Relaxed crystal structures

Ti4C3S (P63/mmc), relaxed in r2SCAN:
{"group": "P6_3/mmc", "cell": {"a": 3.14, "c": 21.154}, "sites": [["Ti", "4e", 0, 0, 0.168], ["Ti", "4f", "1/3", "2/3", 0.0561], ["C", "2a", 0, 0, 0], ["C", "4f", "1/3", "2/3", 0.6182], ["S", "2c", "1/3", "2/3", 0.25]]}

Hf4C3S (P63/mmc), relaxed in r2SCAN:
{"group": "P6_3/mmc", "cell": {"a": 3.34, "c": 22.684}, "sites": [["Hf", "4e", 0, 0, 0.1686], ["Hf", "4f", "1/3", "2/3", 0.0561], ["C", "2a", 0, 0, 0], ["C", "4f", "1/3", "2/3", 0.6193], ["S", "2c", "1/3", "2/3", 0.25]]}

Zr4InC3 (P63/mmc), relaxed in PBEsol:
{"group": "P6_3/mmc", "cell": {"a": 3.332, "c": 25.53}, "sites": [["Zr", "4e", 0, 0, 0.1522], ["Zr", "4f", "1/3", "2/3", 0.0506], ["C", "2a", 0, 0, 0], ["C", "4f", "1/3", "2/3", 0.6078], ["In", "2c", "1/3", "2/3", 0.25]]}

Ti4SnC3 (P63/mmc), relaxed in PBEsol:
{"group": "P6_3/mmc", "cell": {"a": 3.099, "c": 23.452}, "sites": [["Ti", "4e", 0, 0, 0.1506], ["Ti", "4f", "1/3", "2/3", 0.0502], ["C", "2a", 0, 0, 0], ["C", "4f", "1/3", "2/3", 0.6064], ["Sn", "2c", "1/3", "2/3", 0.25]]}

Sc2Nb2AlC3 (P63/mmc), relaxed in PBEsol:
{"group": "P6_3/mmc", "cell": {"a": 3.191, "c": 24.845}, "sites": [["Sc", "4e", 0, 0, 0.1513], ["Nb", "4f", "1/3", "2/3", 0.0494], ["C", "2a", 0, 0, 0], ["C", "4f", "1/3", "2/3", 0.6023], ["Al", "2c", "1/3", "2/3", 0.25]]}

Sc2Nb2InC3 (P63/mmc), relaxed in PBEsol:
{"group": "P6_3/mmc", "cell": {"a": 3.216, "c": 25.166}, "sites": [["Sc", "4e", 0, 0, 0.148], ["Nb", "4f", "1/3", "2/3", 0.0483], ["C", "2a", 0, 0, 0], ["C", "4f", "1/3", "2/3", 0.6006], ["In", "2c", "1/3", "2/3", 0.25]]}

Sc2Nb2SnC3 (P63/mmc), relaxed in PBEsol:
{"group": "P6_3/mmc", "cell": {"a": 3.229, "c": 24.732}, "sites": [["Sc", "4e", 0, 0, 0.1498], ["Nb", "4f", "1/3", "2/3", 0.0488], ["C", "2a", 0, 0, 0], ["C", "4f", "1/3", "2/3", 0.6023], ["Sn", "2c", "1/3", "2/3", 0.25]]}
